Relaxed crystal structures

Ag2AlBO4 (I-4), relaxed in HSE06:
{"group": "I-4", "cell": {"a": 4.839, "c": 7.446}, "sites": [["Ag", "2a", 0, 0, 0], ["Ag", "2c", 0, 0.5, 0.25], ["Al", "2b", 0, 0, 0.5], ["B", "2d", 0, 0.5, 0.75], ["O", "8g", 0.1135, 0.2762, 0.6356]]}

Ag16Al7B8AsO32 (I-4), relaxed in HSE06:
{"group": "I-4", "cell": {"a": 9.8, "c": 14.849}, "sites": [["Ag", "2a", 0, 0, 0], ["Ag", "2b", 0, 0, 0.5], ["Ag", "4f", 0, 0.5, 0.0002], ["Ag", "8g", 0.0005, 0.2538, 0.1259], ["Ag", "8g", 0.002, 0.7609, 0.6205], ["Ag", "8g", 0.2443, 0.2548, 0.2524], ["Al", "2c", 0, 0.5, 0.25], ["Al", "4e", 0, 0, 0.2516], ["Al", "8g", 0.2493, 0.7496, 0.0001], ["B", "8g", 0.0002, 0.7484, 0.3758], ["B", "8g", 0.0043, 0.2377, 0.88], ["As", "2d", 0, 0.5, 0.75], ["O", "8g", 0.0506, 0.1404, 0.8155], ["O", "8g", 0.0523, 0.1387, 0.3186], ["O", "8g", 0.0535, 0.6378, 0.3179], ["O", "8g", 0.0645, 0.6275, 0.8159], ["O", "8g", 0.1098, 0.2993, 0.9324], ["O", "8g", 0.1107, 0.801, 0.4344], ["O", "8g", 0.1127, 0.3057, 0.4325], ["O", "8g", 0.1136, 0.8038, 0.9298]]}

TlAg16Al7B8O32 (I-4), relaxed in HSE06:
{"group": "I-4", "cell": {"a": 9.739, "c": 15.032}, "sites": [["Tl", "2a", 0, 0, 0], ["Ag", "2c", 0, 0.5, 0.25], ["Ag", "2d", 0, 0.5, 0.75], ["Ag", "4e", 0, 0, 0.2477], ["Ag", "8g", 0.0001, 0.2488, 0.3746], ["Ag", "8g", 0, 0.2625, 0.8705], ["Ag", "8g", 0.2395, 0.2452, 0.4939], ["Al", "2b", 0, 0, 0.5], ["Al", "4f", 0, 0.5, 0.5007], ["Al", "8g", 0.2412, 0.7531, 0.2467], ["B", "8g", 0.0029, 0.7522, 0.6273], ["B", "8g", 0.0123, 0.2575, 0.1284], ["O", "8g", 0.0477, 0.6398, 0.0669], ["O", "8g", 0.052, 0.1376, 0.569], ["O", "8g", 0.0528, 0.6365, 0.571], ["O", "8g", 0.0906, 0.1521, 0.0794], ["O", "8g", 0.1007, 0.8065, 0.1803], ["O", "8g", 0.1062, 0.2971, 0.6884], ["O", "8g", 0.1162, 0.32, 0.1875], ["O", "8g", 0.1204, 0.806, 0.6804]]}

Ag16ScAl7B8O32 (I-4), relaxed in HSE06:
{"group": "I-4", "cell": {"a": 9.695, "c": 15.052}, "sites": [["Ag", "2a", 0, 0, 0], ["Ag", "2b", 0, 0, 0.5], ["Ag", "4f", 0, 0.5, 0.0001], ["Ag", "8g", 0.0002, 0.2509, 0.6249], ["Ag", "8g", 0.0013, 0.2445, 0.1229], ["Ag", "8g", 0.2458, 0.7495, 0.7468], ["Sc", "2c", 0, 0.5, 0.25], ["Al", "2d", 0, 0.5, 0.75], ["Al", "4e", 0, 0, 0.2505], ["Al", "8g", 0.246, 0.252, 0.4981], ["B", "8g", 0.0012, 0.2504, 0.8756], ["B", "8g", 0.007, 0.7554, 0.3784], ["O", "8g", 0.0529, 0.1373, 0.3193], ["O", "8g", 0.055, 0.1369, 0.8188], ["O", "8g", 0.0548, 0.6381, 0.8182], ["O", "8g", 0.0725, 0.6475, 0.3246], ["O", "8g", 0.1065, 0.3074, 0.4318], ["O", "8g", 0.11, 0.8031, 0.9343], ["O", "8g", 0.1137, 0.8145, 0.4368], ["O", "8g", 0.1155, 0.3053, 0.931]]}

YAg16Al7B8O32 (I-4), relaxed in HSE06:
{"group": "I-4", "cell": {"a": 9.731, "c": 15.088}, "sites": [["Ag", "2a", 0, 0, 0], ["Ag", "2b", 0, 0, 0.5], ["Ag", "4f", 0, 0.5, 0.0012], ["Ag", "8g", 0.0004, 0.2509, 0.6245], ["Ag", "8g", 0.0051, 0.7635, 0.1207], ["Ag", "8g", 0.2405, 0.253, 0.7441], ["Y", "2c", 0, 0.5, 0.25], ["Al", "2d", 0, 0.5, 0.75], ["Al", "4e", 0, 0, 0.25], ["Al", "8g", 0.2399, 0.7455, 0.4958], ["B", "8g", 0.0037, 0.7482, 0.877], ["B", "8g", 0.0155, 0.2421, 0.3792], ["O", "8g", 0.0468, 0.861, 0.3183], ["O", "8g", 0.0518, 0.3619, 0.8188], ["O", "8g", 0.0529, 0.8642, 0.8209], ["O", "8g", 0.089, 0.3472, 0.3288], ["O", "8g", 0.099, 0.6919, 0.4302], ["O", "8g", 0.1054, 0.2032, 0.9387], ["O", "8g", 0.1174, 0.1792, 0.4389], ["O", "8g", 0.1217, 0.695, 0.9296]]}

Ag16InAl7B8O32 (I-4), relaxed in HSE06:
{"group": "I-4", "cell": {"a": 9.722, "c": 15.015}, "sites": [["Ag", "2a", 0, 0, 0], ["Ag", "2b", 0, 0, 0.5], ["Ag", "4f", 0, 0.5, 0.0015], ["Ag", "8g", 0.0001, 0.2506, 0.6247], ["Ag", "8g", 0.0006, 0.7598, 0.1214], ["Ag", "8g", 0.2417, 0.2538, 0.7452], ["In", "2c", 0, 0.5, 0.25], ["Al", "2d", 0, 0.5, 0.75], ["Al", "4e", 0, 0, 0.2495], ["Al", "8g", 0.2431, 0.7476, 0.4973], ["B", "8g", 0.0022, 0.7484, 0.8768], ["B", "8g", 0.0098, 0.2441, 0.3778], ["O", "8g", 0.05, 0.861, 0.3175], ["O", "8g", 0.0532, 0.3623, 0.8187], ["O", "8g", 0.0538, 0.8632, 0.8203], ["O", "8g", 0.0828, 0.3507, 0.3265], ["O", "8g", 0.1034, 0.693, 0.4306], ["O", "8g", 0.1077, 0.2005, 0.9368], ["O", "8g", 0.1151, 0.1828, 0.4368], ["O", "8g", 0.1183, 0.6938, 0.9308]]}

Ag16Al7SbB8O32 (I-4), relaxed in HSE06:
{"group": "I-4", "cell": {"a": 9.728, "c": 15.091}, "sites": [["Ag", "2a", 0, 0, 0], ["Ag", "2b", 0, 0, 0.5], ["Ag", "4f", 0, 0.5, 0.0003], ["Ag", "8g", 0.0004, 0.2405, 0.6232], ["Ag", "8g", 0.0007, 0.7489, 0.1244], ["Ag", "8g", 0.2424, 0.2524, 0.2444], ["Al", "2c", 0, 0.5, 0.25], ["Al", "4e", 0, 0, 0.2491], ["Al", "8g", 0.2445, 0.7473, 0.9972], ["Sb", "2d", 0, 0.5, 0.75], ["B", "8g", 0.0011, 0.7491, 0.3761], ["B", "8g", 0.0091, 0.2415, 0.8805], ["O", "8g", 0.05, 0.8622, 0.8198], ["O", "8g", 0.0523, 0.8632, 0.319], ["O", "8g", 0.0541, 0.3625, 0.3187], ["O", "8g", 0.0841, 0.3485, 0.8285], ["O", "8g", 0.1035, 0.6932, 0.9319], ["O", "8g", 0.1087, 0.1992, 0.436], ["O", "8g", 0.1142, 0.1827, 0.9389], ["O", "8g", 0.1174, 0.6955, 0.4301]]}

Ag16GaAl7B8O32 (I-4), relaxed in HSE06:
{"group": "I-4", "cell": {"a": 9.692, "c": 14.917}, "sites": [["Ag", "2a", 0, 0, 0], ["Ag", "2b", 0, 0, 0.5], ["Ag", "4f", 0, 0.5, 0.0007], ["Ag", "8g", 0.0001, 0.2467, 0.1238], ["Ag", "8g", 0.0001, 0.2498, 0.6251], ["Ag", "8g", 0.2471, 0.2518, 0.7485], ["Ga", "2c", 0, 0.5, 0.25], ["Al", "2d", 0, 0.5, 0.75], ["Al", "4e", 0, 0, 0.2495], ["Al", "8g", 0.2478, 0.7495, 0.4991], ["B", "8g", 0.0006, 0.7493, 0.8757], ["B", "8g", 0.0027, 0.2483, 0.3756], ["O", "8g", 0.0544, 0.8613, 0.3172], ["O", "8g", 0.0557, 0.3621, 0.8182], ["O", "8g", 0.0557, 0.8621, 0.8188], ["O", "8g", 0.0665, 0.359, 0.3205], ["O", "8g", 0.1095, 0.6934, 0.4314], ["O", "8g", 0.1106, 0.1958, 0.9339], ["O", "8g", 0.1127, 0.19, 0.4334], ["O", "8g", 0.1138, 0.6929, 0.9319]]}

Ag16BiAl7B8O32 (I-4), relaxed in HSE06:
{"group": "I-4", "cell": {"a": 9.747, "c": 15.112}, "sites": [["Ag", "2a", 0, 0, 0], ["Ag", "2b", 0, 0, 0.5], ["Ag", "4f", 0, 0.5, 0.0009], ["Ag", "8g", 0.0002, 0.2517, 0.6242], ["Ag", "8g", 0.0032, 0.2348, 0.1209], ["Ag", "8g", 0.239, 0.7459, 0.7423], ["Bi", "2c", 0, 0.5, 0.25], ["Al", "2d", 0, 0.5, 0.75], ["Al", "4e", 0, 0, 0.2502], ["Al", "8g", 0.2389, 0.255, 0.4954], ["B", "8g", 0.0037, 0.252, 0.8772], ["B", "8g", 0.0165, 0.7594, 0.3803], ["O", "8g", 0.0451, 0.1396, 0.3183], ["O", "8g", 0.0515, 0.1357, 0.821], ["O", "8g", 0.0513, 0.6378, 0.8191], ["O", "8g", 0.0961, 0.6554, 0.3313], ["O", "8g", 0.097, 0.3077, 0.4305], ["O", "8g", 0.1045, 0.7955, 0.9396], ["O", "8g", 0.1178, 0.8225, 0.4398], ["O", "8g", 0.123, 0.3044, 0.9289]]}
